Relaxed structures from a DFT study of these cases:
- tetrakis(dimethylamido)hafnium adsorbed on a full inhibitor layer of trimethoxy(phenyl)silane (bound by SiPh(OMe)3 + H* → SiC8H11O2* + CH4O; 2.1 per nm²) on amorphous SiO2 with 4.1 OH per nm²
- the reaction O-H* + Hf(NMe2)4 → O-Hf(NMe2)3* + HNMe2 (Hf(NMe2)4 = tetrakis(dimethylamido)hafnium) at a full inhibitor layer of trimethoxy(phenyl)silane (bound by SiPh(OMe)3 + H* → SiC8H11O2* + CH4O; 2.1 per nm²) on amorphous SiO2 with 4.1 OH per nm²
- the reaction O-[C8H11O2Si]* + Hf(NMe2)4 → O-Hf(NMe2)3* + [C8H11O2Si]NMe2 (Hf(NMe2)4 = tetrakis(dimethylamido)hafnium) at a full inhibitor layer of trimethoxy(phenyl)silane (bound by SiPh(OMe)3 + H* → SiC8H11O2* + CH4O; 2.1 per nm²) on amorphous SiO2 with 4.1 OH per nm²
- tetrakis(dimethylamido)hafnium adsorbed on a full inhibitor layer of trimethoxy(phenyl)silane (bound by SiPh(OMe)3 + H* → SiC8H11O2* + CH4O; 2.1 per nm²), less one molecule per cell, on amorphous SiO2 with 4.1 OH per nm²
- the reaction O-H* + Hf(NMe2)4 → O-Hf(NMe2)3* + HNMe2 (Hf(NMe2)4 = tetrakis(dimethylamido)hafnium) at a full inhibitor layer of trimethoxy(phenyl)silane (bound by SiPh(OMe)3 + H* → SiC8H11O2* + CH4O; 2.1 per nm²), less one molecule per cell, on amorphous SiO2 with 4.1 OH per nm²
- the reaction O-[C8H11O2Si]* + Hf(NMe2)4 → O-Hf(NMe2)3* + [C8H11O2Si]NMe2 (Hf(NMe2)4 = tetrakis(dimethylamido)hafnium) at a full inhibitor layer of trimethoxy(phenyl)silane (bound by SiPh(OMe)3 + H* → SiC8H11O2* + CH4O; 2.1 per nm²), less one molecule per cell, on amorphous SiO2 with 4.1 OH per nm²

They can include metastable forms and reference structures, such as a clean host or a free molecule. Learned potentials proposed many of the starting structures, and made any amorphous part.

A slab (C24H56HfN4O64Si31), relaxed in r2SCAN+rVV10 with the first 34 atoms held:
180
Lattice="12.0481 0 0 -0.1842 12.0409 0 0 0 30" pbc="T T F"
H 6.495 8.504 6
H 1.397 2.37 6.221
H 5.891 4.253 6.189
H 11.44 11.547 6.236
O 0.269 11.591 6.618
O 0.771 2.226 6.933
O 8.161 3.645 7.092
H 10.633 4.226 7.212
Si 6.606 3.958 7.436
Si 6.571 8.685 7.449
Si 0.771 0.764 7.654
O 7.192 10.182 7.744
H 2.94 4.14 7.884
Si 9.444 3.98 8.027
O 5.941 2.668 8.148
O 7.549 7.546 8.092
O 5.076 8.57 8.086
O 2.237 0.405 8.21
O 6.488 5.182 8.481
O 9.145 0.083 8.704
O 11.695 0.874 8.784
O 9.067 5.368 8.81
O 3.884 10.753 8.875
O 9.703 2.679 8.951
Si 7.654 6.183 8.968
Si 7.948 10.878 9.001
Si 3.326 0.06 9.346
Si 10.2 1.178 9.301
Si 4.285 9.267 9.312
O 8.806 9.659 9.647
O 2.968 8.441 9.835
O 6.863 11.426 10.101
O 5.329 9.28 10.562
O 2.308 11.819 10.685
Si 3.017 4.295 9.328
O 3.053 5.891 9.449
O 4.476 1.157 9.66
Si 5.367 2.509 9.667
O 4.374 3.73 9.998
O 1.787 3.62 10.147
O 7.309 6.461 10.518
Si 2.862 7.017 10.558
O 6.54 2.624 10.793
O 10.342 1.097 10.905
O 1.405 6.78 11.228
Si 9.173 9.476 11.221
O 10.649 10.036 11.467
O 11.724 3.253 11.576
O 4.128 7.034 11.586
Si 1.288 3.319 11.661
O 9.001 7.966 11.749
Si 7.085 11.497 11.706
O 9.043 3.158 11.821
Si 4.975 8.397 11.919
O 7.965 0.856 12.032
Si 10.451 2.334 11.961
Si 7.6 2.427 12.009
Si 7.668 7.063 11.966
Si 1.994 0.305 12.124
O 8.13 10.34 12.112
O 1.982 1.942 12.209
O 0.292 11.87 12.311
O 6.402 7.936 12.526
O 1.671 4.588 12.634
Si 1.135 6.133 12.69
O 5.83 11.374 12.721
Si 11.426 10.626 12.751
O 3.994 9.269 12.859
O 7.986 5.899 13.024
O 11.65 6.188 13.222
O 0.329 9.399 13.199
O 2.711 11.621 13.262
O 10.758 1.78 13.444
O 7.036 2.737 13.498
H 4.63 5.541 13.689
O 1.903 7.173 13.69
Si 3.348 10.286 13.944
O 10.375 11.2 13.859
Si 1.132 8.501 14.277
H 7.886 10.243 14.332
Si 5.917 11.32 14.376
Si 10.287 0.646 14.504
Si 8.513 5.694 14.54
O 9.222 4.247 14.677
H 3.224 5.119 14.687
C 4.307 5.227 14.684
O 8.718 0.946 14.759
Si 7.372 1.851 14.847
H 1.391 3.056 14.79
Si 11.259 6.544 14.783
H 4.759 4.255 14.911
O 9.672 6.801 14.863
O 2.273 9.479 14.859
O 7.085 10.325 14.861
O 4.519 10.744 14.937
O 6.174 0.773 14.976
O -0.003 7.9 15.26
H 9.037 3.796 15.516
O 7.312 5.896 15.579
O 11.802 5.344 15.698
O 4.659 6.217 15.653
H 1.748 1.653 15.837
C 1.523 2.719 15.82
O 11.11 0.684 15.898
H 9.747 9.271 15.881
H 11.438 1.554 16.227
O 7.5 2.759 16.161
H 2.353 3.267 16.276
H 5.105 8.844 16.372
H 6.847 3.398 16.526
Si 6.013 6.059 16.531
H 9.179 10.818 16.524
O 0.317 2.915 16.566
H 1.771 6.623 16.779
C 9.478 9.805 16.803
H 2.832 11.719 16.854
Si 11.867 4.411 17.022
H 8.583 9.314 17.214
H 1.817 10.313 17.207
O 6.009 4.606 17.326
C 5.646 8.737 17.304
H 11.066 7.784 17.493
O 10.39 4.099 17.617
H 9.334 5.902 17.573
C 2.261 11.207 17.647
H 8.753 0.51 17.683
C 6.153 7.487 17.677
H 3.981 4.376 17.785
C 1.777 6.301 17.813
N 10.566 9.823 17.759
H 5.453 10.816 17.794
C 5.839 9.853 18.109
N 1.431 0.014 18.227
H 2.595 1.789 18.177
H 8.78 2.19 18.201
C 4.966 4.221 18.232
C 9.556 5.067 18.245
C 0.958 5.237 18.219
C 10.806 8.498 18.288
H 3.218 7.785 18.387
H 3 10.88 18.399
C 8.911 1.159 18.549
H 5.102 3.165 18.463
H 8.623 4.569 18.511
Hf 11.351 11.521 18.601
C 2.594 6.963 18.72
H 9.91 8.103 18.797
C 2.013 1.166 18.875
C 6.843 7.383 18.892
H 11.631 8.501 19.004
N 10.216 0.953 19.132
H 10.027 5.466 19.149
H 5.027 4.808 19.15
H 7.242 6.423 19.208
H 8.104 0.946 19.272
H 1.238 1.806 19.306
C 6.533 9.733 19.308
C 0.994 4.851 19.566
H 2.7 0.875 19.689
C 7.03 8.495 19.703
H 0.365 4.036 19.911
H 6.694 10.605 19.932
H 10.34 2.866 20.025
C 2.611 6.569 20.053
C 10.402 1.798 20.289
H 1.772 10.693 20.433
C 1.814 5.509 20.475
N 11.73 10.776 20.459
H 7.574 8.401 20.636
H 11.373 1.613 20.756
H 3.244 7.09 20.762
H 9.662 10.673 20.812
C 0.932 10.367 21.049
H 9.631 1.611 21.055
H 0.997 9.27 21.153
C 10.605 10.354 21.266
H 10.569 9.257 21.377
H 1.824 5.201 21.514
H 1.063 10.788 22.059
H 10.649 10.78 22.281

A slab (C24H56HfN4O64Si31), relaxed in r2SCAN+rVV10 with the first 34 atoms held:
180
Lattice="12.0481 0 0 -0.1842 12.0409 0 0 0 30" pbc="T T F"
H 6.495 8.504 6
H 1.397 2.37 6.221
H 5.891 4.253 6.189
H 11.44 11.547 6.236
O 0.269 11.591 6.618
O 0.771 2.226 6.933
O 8.161 3.645 7.092
H 10.633 4.226 7.212
Si 6.606 3.958 7.436
Si 6.571 8.685 7.449
Si 0.771 0.764 7.654
O 7.192 10.182 7.744
H 2.94 4.14 7.884
Si 9.444 3.98 8.027
O 5.941 2.668 8.148
O 7.549 7.546 8.092
O 5.076 8.57 8.086
O 2.237 0.405 8.21
O 6.488 5.182 8.481
O 9.145 0.083 8.704
O 11.695 0.874 8.784
O 9.067 5.368 8.81
O 3.884 10.753 8.875
O 9.703 2.679 8.951
Si 7.654 6.183 8.968
Si 7.948 10.878 9.001
Si 3.326 0.06 9.346
Si 10.2 1.178 9.301
Si 4.285 9.267 9.312
O 8.806 9.659 9.647
O 2.968 8.441 9.835
O 6.863 11.426 10.101
O 5.329 9.28 10.562
O 2.308 11.819 10.685
Si 3.017 4.299 9.329
O 3.037 5.895 9.462
O 4.472 1.162 9.659
Si 5.367 2.512 9.671
O 4.378 3.739 9.994
O 1.794 3.62 10.151
O 7.316 6.449 10.525
Si 2.857 7.024 10.57
O 6.52 2.621 10.819
O 10.338 1.095 10.901
Si 9.184 9.47 11.215
O 1.404 6.794 11.255
O 10.673 10.001 11.449
O 11.705 3.28 11.531
O 4.125 7.04 11.593
Si 1.267 3.326 11.656
O 9.007 7.961 11.745
Si 7.096 11.492 11.708
O 9.028 3.169 11.792
Si 10.441 2.355 11.927
Si 4.976 8.401 11.924
O 7.965 0.856 12.039
Si 7.598 2.425 12.024
Si 7.674 7.063 11.971
Si 1.986 0.305 12.12
O 8.152 10.343 12.105
O 1.947 1.942 12.208
O 0.297 11.841 12.309
O 6.406 7.938 12.522
O 1.64 4.588 12.644
Si 1.132 6.144 12.716
Si 11.429 10.598 12.742
O 5.848 11.351 12.727
O 3.995 9.277 12.862
O 7.999 5.921 13.054
O 0.317 9.373 13.228
O 11.655 6.208 13.273
O 2.717 11.639 13.259
O 10.764 1.798 13.397
O 7.085 2.738 13.531
H 5.513 5.128 13.476
H 3.748 5.088 13.624
O 1.915 7.171 13.72
O 10.354 11.185 13.817
Si 3.358 10.307 13.941
C 4.68 4.994 14.169
Si 1.15 8.502 14.308
H 7.907 10.237 14.373
Si 5.939 11.308 14.384
Si 10.338 0.65 14.457
H 4.745 3.987 14.599
Si 8.531 5.728 14.573
O 9.226 4.273 14.673
O 8.783 0.941 14.783
Si 11.268 6.569 14.831
Si 7.435 1.843 14.878
H 2.038 2.239 14.922
O 9.685 6.842 14.908
O 2.281 9.506 14.865
O 7.085 10.285 14.873
O 4.523 10.77 14.936
O 6.234 0.76 14.967
O 4.699 5.993 15.192
O 0.033 7.906 15.324
H 2.31 3.889 15.513
H 9.396 3.953 15.576
O 7.343 5.959 15.624
O 11.272 0.688 15.761
C 1.979 2.886 15.797
O 11.782 5.375 15.77
H 11.764 1.512 15.962
H 9.781 9.858 16.135
O 7.523 2.692 16.231
H 4.267 8.468 16.209
O 0.622 2.901 16.254
Si 5.877 5.975 16.309
H 6.862 3.359 16.522
H 2.628 2.497 16.583
H 8.547 8.753 16.788
Si 11.944 4.231 16.888
C 9.465 9.305 17.033
O 5.871 4.536 17.125
H 0.095 10.325 17.059
O 10.43 3.738 17.241
C 4.797 8.457 17.152
H 10.251 8.56 17.23
H 8.579 11.882 17.164
H 1.052 6.892 17.483
C 5.62 7.372 17.471
H 3.845 4.573 17.647
H 1.656 9.635 17.551
H 1.391 11.385 17.612
H 7.319 10.77 17.717
C 0.907 10.408 17.785
H 4.025 10.36 17.763
H 4.739 3.076 18.013
C 4.798 4.165 17.993
C 4.653 9.52 18.034
C 8.295 11.201 17.977
H 10.633 1.842 18.094
H 9.036 2.601 18.204
N 9.29 10.173 18.179
C 10.106 2.785 18.263
C 0.931 4.884 18.27
C 1.37 6.216 18.27
H 9.189 6.971 18.716
C 6.284 7.374 18.705
H 8.175 11.79 18.891
H 4.988 4.536 19.001
H 6.921 6.539 18.976
N 0.409 10.292 19.138
H 10.363 3.189 19.247
H 10.484 5.878 19.241
H 2.571 7.71 19.234
H 1.062 2.996 19.316
C 1.368 4.038 19.301
C 2.223 6.684 19.262
C 5.327 9.51 19.251
C 9.769 6.645 19.582
C 6.143 8.435 19.589
Hf 10.552 9.736 19.677
H 5.222 10.346 19.934
H 2.278 9.78 20.017
H 1.909 11.508 19.999
C 1.456 10.507 20.11
N 10.44 7.76 20.201
H 11.019 0.51 20.333
C 2.202 4.512 20.305
C 2.632 5.836 20.284
H 9.078 6.145 20.281
H 6.678 8.43 20.532
H -0.038 6.58 21.007
H 2.524 3.848 21.099
H 3.295 6.205 21.058
H 1.064 10.438 21.129
C 10.551 0.231 21.284
C 11.269 7.332 21.311
N 10.1 10.849 21.319
H 9.631 0.827 21.392
H 11.819 8.179 21.739
H 11.236 0.54 22.09
H 10.665 6.896 22.123
H 9.353 9.354 22.579
C 9.537 10.431 22.581
H 8.58 10.935 22.787
H 10.207 10.66 23.425

A slab (C24H56HfN4O64Si31), relaxed in r2SCAN+rVV10 with the first 34 atoms held:
180
Lattice="12.0481 0 0 -0.1842 12.0409 0 0 0 30" pbc="T T F"
H 6.495 8.504 6
H 1.397 2.37 6.221
H 5.891 4.253 6.189
H 11.44 11.547 6.236
O 0.269 11.591 6.618
O 0.771 2.226 6.933
O 8.161 3.645 7.092
H 10.633 4.226 7.212
Si 6.606 3.958 7.436
Si 6.571 8.685 7.449
Si 0.771 0.764 7.654
O 7.192 10.182 7.744
H 2.94 4.14 7.884
Si 9.444 3.98 8.027
O 5.941 2.668 8.148
O 7.549 7.546 8.092
O 5.076 8.57 8.086
O 2.237 0.405 8.21
O 6.488 5.182 8.481
O 9.145 0.083 8.704
O 11.695 0.874 8.784
O 9.067 5.368 8.81
O 3.884 10.753 8.875
O 9.703 2.679 8.951
Si 7.654 6.183 8.968
Si 7.948 10.878 9.001
Si 3.326 0.06 9.346
Si 10.2 1.178 9.301
Si 4.285 9.267 9.312
O 8.806 9.659 9.647
O 2.968 8.441 9.835
O 6.863 11.426 10.101
O 5.329 9.28 10.562
O 2.308 11.819 10.685
Si 3.018 4.297 9.327
O 3.037 5.894 9.454
O 4.472 1.162 9.659
Si 5.366 2.511 9.669
O 4.379 3.739 9.995
O 1.795 3.613 10.146
O 7.32 6.449 10.525
Si 2.859 7.021 10.563
O 6.524 2.621 10.81
O 10.337 1.096 10.902
O 1.402 6.792 11.241
Si 9.185 9.471 11.215
O 11.706 3.28 11.527
O 10.673 10.005 11.455
O 4.127 7.035 11.586
Si 1.269 3.321 11.652
O 9.009 7.962 11.747
Si 7.094 11.492 11.708
O 9.025 3.169 11.791
Si 10.439 2.359 11.924
Si 4.978 8.396 11.921
O 7.958 0.858 12.044
Si 7.593 2.429 12.02
Si 7.678 7.06 11.973
Si 1.991 0.301 12.126
O 8.151 10.344 12.103
O 1.948 1.939 12.21
O 0.301 11.837 12.324
O 6.407 7.933 12.522
O 1.644 4.589 12.634
Si 1.131 6.144 12.701
O 5.848 11.342 12.728
Si 11.418 10.605 12.754
O 3.995 9.267 12.861
O 8.01 5.918 13.053
O 11.656 6.205 13.259
O 0.292 9.377 13.26
O 2.725 11.629 13.261
O 10.765 1.807 13.395
O 7.063 2.753 13.518
H 5.475 5.164 13.565
H 3.711 5.265 13.699
O 1.913 7.176 13.7
O 10.33 11.202 13.813
Si 3.365 10.295 13.944
C 4.629 5.106 14.254
Si 1.147 8.495 14.312
H 7.928 10.268 14.38
Si 5.943 11.309 14.387
Si 10.318 0.669 14.454
Si 8.545 5.702 14.568
H 4.611 4.105 14.701
O 9.236 4.244 14.654
O 8.768 0.981 14.782
Si 11.284 6.54 14.826
Si 7.407 1.866 14.872
H 2.075 3.413 14.93
O 9.702 6.808 14.923
O 2.284 9.494 14.868
O 7.107 10.309 14.882
O 4.534 10.75 14.94
O 6.218 0.767 14.957
O 4.717 6.118 15.261
O 0.049 7.873 15.334
H 2.168 1.746 15.55
H 9.421 3.933 15.559
O 7.359 5.918 15.621
O 11.816 5.322 15.728
O 11.248 0.693 15.762
C 1.967 2.784 15.817
H 11.735 1.515 15.987
O 7.472 2.719 16.224
H 10.131 10.057 16.234
O 0.626 2.853 16.317
Si 5.92 6.035 16.348
H 4.272 8.523 16.432
H 6.806 3.372 16.527
H 2.676 3.103 16.585
Si 11.948 4.212 16.886
H 9.021 8.847 16.925
H 8.684 12.003 17.131
O 10.423 3.736 17.218
O 5.846 4.599 17.173
C 9.859 9.522 17.156
H 0.321 11.127 17.156
C 4.918 8.518 17.302
H 10.726 8.891 17.412
H 0.899 6.922 17.517
C 5.795 7.449 17.509
H 1.861 10.304 17.492
H 7.548 10.75 17.649
H 3.865 4.802 17.823
C 1.148 11.056 17.866
C 8.441 11.313 17.95
H 1.672 12.028 17.856
H 4.205 10.411 18.012
C 4.812 4.346 18.128
H 10.66 1.89 18.179
H 9.028 2.584 18.165
H 4.683 3.266 18.21
C 4.872 9.578 18.199
N 9.546 10.43 18.242
C 10.085 2.817 18.27
C 0.88 4.904 18.285
C 1.225 6.263 18.314
C 6.62 7.467 18.643
H 7.311 6.648 18.821
H 8.194 11.907 18.834
H 9.587 7.377 19.025
H 5.095 4.753 19.102
H 10.275 3.279 19.243
N 0.664 10.734 19.191
H 1.089 3.02 19.323
C 1.328 4.08 19.328
C 1.994 6.781 19.349
H 2.257 7.833 19.348
C 5.693 9.578 19.321
C 6.572 8.523 19.544
H 10.774 6.316 19.81
Hf 10.824 10.204 19.77
H 2.518 9.977 19.914
C 10.057 7.136 19.982
H 5.66 10.41 20.016
C 1.733 10.708 20.165
H 2.228 11.691 20.249
C 2.088 4.6 20.369
C 2.422 5.951 20.378
H 7.227 8.527 20.408
N 10.7 8.302 20.542
H 11.889 0.965 20.744
H 9.273 6.741 20.65
H 2.424 3.951 21.17
H 3.022 6.356 21.185
H 1.351 10.453 21.161
N 10.333 11.51 21.256
H 10.36 1.576 21.407
C 11.107 0.77 21.482
H 0.102 7.233 21.665
C 11.362 7.992 21.791
H 8.898 10.206 22.058
H 11.825 8.887 22.22
C 9.307 11.206 22.231
H 8.473 11.924 22.186
H 11.56 0.846 22.485
H 10.652 7.605 22.541
H 9.7 11.231 23.261

A slab (C16H32O64Si31), relaxed in r2SCAN+rVV10 with the first 34 atoms held:
143
Lattice="12.0481 0 0 -0.1842 12.0409 0 0 0 30" pbc="T T F"
H 6.495 8.504 6
H 1.397 2.37 6.221
H 5.891 4.253 6.189
H 11.44 11.547 6.235
O 0.269 11.591 6.618
O 0.771 2.226 6.933
O 8.161 3.645 7.092
H 10.633 4.226 7.212
Si 6.606 3.958 7.436
Si 6.571 8.685 7.449
Si 0.771 0.764 7.654
O 7.192 10.182 7.744
H 2.94 4.14 7.884
Si 9.444 3.98 8.027
O 5.941 2.668 8.148
O 7.549 7.546 8.092
O 5.076 8.57 8.086
O 2.237 0.405 8.21
O 6.488 5.182 8.481
O 9.145 0.083 8.704
O 11.695 0.874 8.784
O 9.067 5.368 8.81
O 3.884 10.753 8.875
O 9.703 2.679 8.951
Si 7.654 6.183 8.968
Si 7.948 10.878 9.001
Si 3.326 0.06 9.346
Si 10.2 1.178 9.301
Si 4.285 9.267 9.312
O 8.806 9.659 9.647
O 2.968 8.441 9.835
O 6.863 11.426 10.101
O 5.329 9.28 10.562
O 2.308 11.819 10.685
Si 3.019 4.3 9.33
O 3.033 5.895 9.465
O 4.471 1.163 9.659
Si 5.368 2.51 9.67
O 4.382 3.74 9.995
O 1.8 3.62 10.158
O 7.316 6.457 10.521
Si 2.859 7.025 10.574
O 6.52 2.607 10.821
O 10.342 1.093 10.901
Si 9.194 9.477 11.21
O 1.408 6.797 11.266
O 10.675 10.032 11.443
O 11.709 3.276 11.531
O 4.133 7.037 11.589
Si 1.271 3.326 11.661
O 9.025 7.966 11.733
Si 7.098 11.486 11.707
O 9.028 3.167 11.775
Si 10.44 2.357 11.922
Si 4.982 8.398 11.926
Si 7.605 2.416 12.02
Si 7.688 7.073 11.96
Si 2.004 0.304 12.13
O 7.973 0.846 12.052
O 8.152 10.336 12.103
O 1.957 1.944 12.213
O 0.315 11.843 12.345
O 6.42 7.943 12.518
O 1.631 4.592 12.652
Si 1.135 6.151 12.73
O 5.853 11.338 12.728
Si 11.417 10.614 12.753
O 3.997 9.269 12.864
O 8.038 5.924 13.025
H 5.615 4.869 13.202
O 0.275 9.367 13.241
H 3.846 4.816 13.283
O 11.662 6.209 13.303
O 2.756 11.647 13.258
O 10.746 1.811 13.398
O 7.102 2.734 13.527
O 1.912 7.19 13.727
O 10.324 11.206 13.811
C 4.757 4.798 13.872
Si 3.378 10.304 13.948
Si 1.141 8.52 14.312
H 7.931 10.241 14.306
H 4.815 3.848 14.414
Si 5.962 11.299 14.386
Si 10.338 0.667 14.468
Si 8.54 5.743 14.553
O 9.214 4.282 14.669
O 4.727 5.906 14.771
O 8.806 1 14.87
Si 7.427 1.862 14.892
H 2.207 2.301 14.879
Si 11.277 6.584 14.858
O 9.692 6.846 14.931
O 2.262 9.538 14.855
O 7.152 10.321 14.866
O 4.557 10.739 14.943
O 6.245 0.756 14.959
H 2.327 3.999 15.372
O 0.045 7.917 15.351
H 9.418 3.963 15.567
O 7.317 6.007 15.558
O 11.333 0.689 15.73
C 2.069 2.992 15.709
O 11.792 5.4 15.817
H 11.857 1.503 15.874
Si 5.765 6.037 16.012
O 0.697 2.923 16.122
O 7.422 2.749 16.228
H 6.736 3.411 16.448
H 2.721 2.704 16.536
H 3.209 7.314 16.679
Si 11.942 4.165 16.83
C 5.335 7.572 16.923
O 5.669 4.677 16.953
O 10.432 3.613 17.098
C 3.993 7.932 17.105
H 7.373 8.168 17.286
C 6.328 8.409 17.446
H 3.684 4.787 17.609
C 3.653 9.087 17.795
H 10.514 1.707 17.93
H 0.681 6.812 17.924
H 2.611 9.368 17.899
C 4.677 4.495 17.961
H 8.983 2.587 18.096
C 10.065 2.682 18.126
C 5.989 9.566 18.134
H 4.659 3.438 18.229
C 0.822 4.701 18.332
C 4.652 9.904 18.311
H 6.769 10.216 18.512
C 1.064 6.054 18.599
H 4.922 5.087 18.845
H 4.39 10.816 18.835
H 1.194 2.687 19.016
H 10.383 3.057 19.102
C 1.351 3.744 19.21
C 1.808 6.439 19.708
H 2.003 7.488 19.891
C 2.088 4.127 20.323
C 2.317 5.476 20.571
H 2.489 3.375 20.993
H 2.901 5.777 21.433

A slab (C16H32O64Si31), relaxed in r2SCAN+rVV10 with the first 34 atoms held:
143
Lattice="12.0481 0 0 -0.1842 12.0409 0 0 0 30" pbc="T T F"
H 6.495 8.504 6
H 1.397 2.37 6.221
H 5.891 4.253 6.189
H 11.44 11.547 6.235
O 0.269 11.591 6.618
O 0.771 2.226 6.933
O 8.161 3.645 7.092
H 10.633 4.226 7.212
Si 6.606 3.958 7.436
Si 6.571 8.685 7.449
Si 0.771 0.764 7.654
O 7.192 10.182 7.744
H 2.94 4.14 7.884
Si 9.444 3.98 8.027
O 5.941 2.668 8.148
O 7.549 7.546 8.092
O 5.076 8.57 8.086
O 2.237 0.405 8.21
O 6.488 5.182 8.481
O 9.145 0.083 8.704
O 11.695 0.874 8.784
O 9.067 5.368 8.81
O 3.884 10.753 8.875
O 9.703 2.679 8.951
Si 7.654 6.183 8.968
Si 7.948 10.878 9.001
Si 3.326 0.06 9.346
Si 10.2 1.178 9.301
Si 4.285 9.267 9.312
O 8.806 9.659 9.647
O 2.968 8.441 9.835
O 6.863 11.426 10.101
O 5.329 9.28 10.562
O 2.308 11.819 10.685
Si 3.01 4.299 9.331
O 3.014 5.893 9.477
O 4.472 1.163 9.662
Si 5.365 2.515 9.67
O 4.375 3.741 9.993
O 1.791 3.61 10.152
O 7.315 6.452 10.524
Si 2.846 7.029 10.581
O 6.523 2.629 10.815
O 10.352 1.097 10.899
Si 9.193 9.471 11.212
O 1.402 6.805 11.289
O 10.686 9.996 11.436
O 11.718 3.278 11.564
O 4.122 7.045 11.596
Si 1.281 3.326 11.665
O 9.012 7.962 11.739
Si 7.106 11.489 11.708
O 9.043 3.17 11.789
Si 10.451 2.347 11.938
Si 4.978 8.403 11.924
O 7.981 0.856 12.009
Si 7.613 2.423 12.005
Si 7.676 7.07 11.967
Si 1.995 0.309 12.121
O 8.164 10.345 12.104
O 1.964 1.944 12.215
O 0.305 11.844 12.31
O 6.408 7.943 12.521
O 1.671 4.59 12.644
Si 11.452 10.584 12.727
O 5.873 11.362 12.749
Si 1.15 6.139 12.75
O 4.003 9.282 12.867
O 8.004 5.933 13.052
O 0.359 9.364 13.187
O 11.687 6.168 13.345
O 2.73 11.646 13.258
O 10.752 1.773 13.405
H 3.968 5.241 13.386
O 7.109 2.714 13.521
H 5.661 4.809 13.665
O 1.934 7.173 13.748
O 10.382 11.148 13.817
Si 3.364 10.314 13.942
C 4.682 4.918 14.135
Si 1.161 8.514 14.306
Si 5.948 11.306 14.407
Si 10.344 0.607 14.455
H 4.375 3.945 14.534
H 7.94 10.277 14.478
Si 8.552 5.743 14.565
O 8.773 0.87 14.748
O 9.288 4.313 14.704
Si 7.455 1.804 14.854
Si 11.275 6.597 14.883
O 9.687 6.872 14.897
O 2.285 9.522 14.872
O 7.082 10.283 14.915
O 4.528 10.77 14.943
O 6.228 0.764 15
H 1.847 3.681 15.046
H 1.708 1.914 15.152
O 4.709 5.901 15.172
O 0.03 7.956 15.322
H 9.009 3.786 15.473
O 7.355 5.92 15.622
C 1.687 2.84 15.726
O 11.258 0.642 15.768
O 11.763 5.472 15.914
H 11.57 1.508 16.102
H 4.249 8.326 16.088
O 7.637 2.722 16.163
Si 5.882 5.901 16.289
O 0.411 2.929 16.362
H 2.482 2.817 16.475
H 6.936 3.33 16.498
Si 11.891 4.311 17.029
O 5.913 4.462 17.112
C 4.726 8.348 17.059
C 5.566 7.297 17.437
H 1.318 6.87 17.502
O 10.441 3.833 17.579
H 3.879 4.492 17.612
H 3.852 10.229 17.593
H 9.357 5.615 17.687
H 4.745 2.957 17.877
C 4.821 4.043 17.939
C 4.496 9.419 17.913
C 9.54 4.698 18.259
C 0.987 4.915 18.346
C 1.556 6.195 18.317
H 8.596 4.167 18.374
C 6.161 7.337 18.705
H 5.006 4.338 18.972
H 6.816 6.53 19.021
H 9.93 4.967 19.245
C 5.095 9.444 19.167
C 2.425 6.612 19.32
H 2.867 7.6 19.277
C 1.321 4.062 19.409
H 0.896 3.064 19.451
C 5.927 8.402 19.565
H 4.918 10.279 19.836
C 2.186 4.478 20.412
C 2.737 5.755 20.367
H 6.396 8.426 20.542
H 3.416 6.082 21.147
H 2.432 3.808 21.228
